Relaxed crystal structures

LiNd5S8 (I-4), relaxed in r2SCAN:
{"group": "I-4", "cell": {"a": 8.534, "c": 8.621}, "sites": [["Li", "2a", 0, 0, 0], ["Nd", "2c", 0, 0.5, 0.25], ["Nd", "8g", 0.1303, 0.2524, 0.6293], ["S", "8g", 0.0707, 0.3187, 0.9522], ["S", "8g", 0.0751, 0.1811, 0.3126]]}

LiNd4AlO8 (Cmmm), relaxed in r2SCAN:
{"group": "Cmmm", "cell": {"a": 12.455, "b": 5.242, "c": 5.252}, "sites": [["Li", "2a", 0, 0, 0], ["Al", "2c", 0.5, 0, 0.5], ["Nd", "4g", 0.3644, 0, 0], ["Nd", "4h", 0.1358, 0, 0.5], ["O", "8n", 0, 0.2556, 0.2588], ["O", "4g", 0.1797, 0, 0], ["O", "4h", 0.3305, 0, 0.5]]}

NaNd3Al2O8 (Amm2), relaxed in r2SCAN:
{"group": "Amm2", "cell": {"a": 5.198, "b": 5.213, "c": 12.299}, "sites": [["Al", "2a", 0, 0, 0], ["Al", "2b", 0.5, 0, 0.4919], ["Na", "2a", 0, 0, 0.358], ["Nd", "2a", 0, 0, 0.6451], ["Nd", "2b", 0.5, 0, 0.1494], ["Nd", "2b", 0.5, 0, 0.8658], ["O", "8f", 0.2558, 0.2482, 0.0091], ["O", "2a", 0, 0, 0.1651], ["O", "2a", 0, 0, 0.8411], ["O", "2b", 0.5, 0, 0.6778], ["O", "2b", 0.5, 0, 0.3401]]}

SrNd3Al2O7N (Amm2), relaxed in r2SCAN:
{"group": "Amm2", "cell": {"a": 5.264, "b": 5.263, "c": 12.463}, "sites": [["Al", "2a", 0, 0, 0], ["Al", "2b", 0.5, 0, 0.5062], ["Sr", "2a", 0, 0, 0.3586], ["Nd", "2a", 0, 0, 0.6437], ["Nd", "2b", 0.5, 0, 0.1452], ["Nd", "2b", 0.5, 0, 0.8591], ["O", "8f", 0.2512, 0.2471, 0.0028], ["O", "2a", 0, 0, 0.1609], ["O", "2a", 0, 0, 0.8379], ["N", "2b", 0.5, 0, 0.6714], ["O", "2b", 0.5, 0, 0.3384]]}

LiSr2Nd6Al3O16 (P4/mmm), relaxed in r2SCAN:
{"group": "P4/mmm", "cell": {"a": 5.252, "c": 12.462}, "sites": [["Li", "1a", 0, 0, 0], ["Al", "1c", 0.5, 0.5, 0], ["Al", "2e", 0, 0.5, 0.5], ["Nd", "4i", 0, 0.5, 0.1363], ["Sr", "2g", 0, 0, 0.3583], ["Nd", "2h", 0.5, 0.5, 0.3603], ["O", "4j", 0.2588, 0.2588, 0], ["O", "4k", 0.2575, 0.2575, 0.5], ["O", "2g", 0, 0, 0.1707], ["O", "2h", 0.5, 0.5, 0.1704], ["O", "4i", 0, 0.5, 0.3345]]}

NaCa2Nd5Al4O16 (Pmm2), relaxed in r2SCAN:
{"group": "Pmm2", "cell": {"a": 5.192, "b": 5.195, "c": 12.305}, "sites": [["Al", "1a", 0, 0, 0], ["Al", "1d", 0.5, 0.5, 0.0029], ["Al", "1b", 0, 0.5, 0.5183], ["Al", "1c", 0.5, 0, 0.5206], ["Nd", "1b", 0, 0.5, 0.8526], ["Nd", "1c", 0.5, 0, 0.8514], ["Ca", "1b", 0, 0.5, 0.1419], ["Nd", "1c", 0.5, 0, 0.1394], ["Nd", "1a", 0, 0, 0.3656], ["Nd", "1d", 0.5, 0.5, 0.3621], ["Na", "1a", 0, 0, 0.6472], ["Ca", "1d", 0.5, 0.5, 0.6422], ["O", "4i", 0.252, 0.2498, -0.0024], ["O", "4i", 0.2533, 0.2521, 0.4962], ["O", "1a", 0, 0, 0.1622], ["O", "1d", 0.5, 0.5, 0.1622], ["O", "1a", 0, 0, 0.8403], ["O", "1d", 0.5, 0.5, 0.8335], ["O", "1b", 0, 0.5, 0.326], ["O", "1c", 0.5, 0, 0.3242], ["O", "1b", 0, 0.5, 0.6679], ["O", "1c", 0.5, 0, 0.6684]]}

NaLiNd7Al3O16 (Cm), relaxed in r2SCAN:
{"group": "Cm", "cell": {"a": 7.38, "b": 7.377, "c": 12.432, "beta": 89.99}, "sites": [["Li", "2a", 0.0009, 0, 0.0117], ["Al", "2a", 0.5001, 0, 0.001], ["Al", "4b", 0.2498, 0.2496, 0.4862], ["Nd", "4b", 0.2571, 0.2566, 0.1417], ["Nd", "4b", 0.2487, 0.2476, 0.867], ["Na", "2a", 0.0008, 0, 0.3535], ["Nd", "2a", 0.4981, 0, 0.3583], ["Nd", "2a", -0.0012, 0, 0.6352], ["Nd", "2a", 0.5012, 0, 0.6408], ["O", "2a", 0.2577, 0, 0.0049], ["O", "2a", 0.7427, 0, 0.9961], ["O", "4b", 0.001, 0.2572, 0.0011], ["O", "2a", 0.974, 0, 0.1747], ["O", "2a", 0.0091, 0, 0.8189], ["O", "2a", 0.5059, 0, 0.1714], ["O", "2a", 0.494, 0, 0.8314], ["O", "2a", 0.2549, 0, 0.5063], ["O", "2a", 0.7447, 0, 0.5005], ["O", "4b", -0.0002, 0.2551, 0.5034], ["O", "4b", 0.2505, 0.2426, 0.3363], ["O", "4b", 0.25, 0.2553, 0.671]]}

LiSrNd3TiO8 (Cm), relaxed in r2SCAN:
{"group": "Cm", "cell": {"a": 12.47, "b": 5.342, "c": 5.464, "beta": 90.31}, "sites": [["Li", "2a", 0, 0, 0], ["Ti", "2a", 0.5067, 0, 0.5056], ["Sr", "2a", 0.8657, 0, 0.5099], ["Nd", "2a", 0.1445, 0, 0.4833], ["Nd", "2a", 0.373, 0, 0.9972], ["Nd", "2a", 0.6483, 0, 0.0141], ["O", "4b", 1.0033, 0.2546, 0.2542], ["O", "4b", 0.0249, 0.2525, 0.75], ["O", "2a", 0.1954, 0, 0.0656], ["O", "2a", 0.8284, 0, 0.9724], ["O", "2a", 0.6715, 0, 0.4654], ["O", "2a", 0.3425, 0, 0.5473]]}

LiLaNd3AlO8 (Amm2), relaxed in r2SCAN:
{"group": "Amm2", "cell": {"a": 5.266, "b": 5.272, "c": 12.53}, "sites": [["Li", "2a", 0, 0, 0], ["Al", "2b", 0.5, 0, 0.499], ["Nd", "2a", 0, 0, 0.3671], ["Nd", "2a", 0, 0, 0.6373], ["La", "2b", 0.5, 0, 0.1398], ["Nd", "2b", 0.5, 0, 0.8668], ["O", "8f", 0.2578, 0.2571, 1.001], ["O", "2a", 0, 0, 0.1827], ["O", "2a", 0, 0, 0.8217], ["O", "2b", 0.5, 0, 0.3355], ["O", "2b", 0.5, 0, 0.673]]}
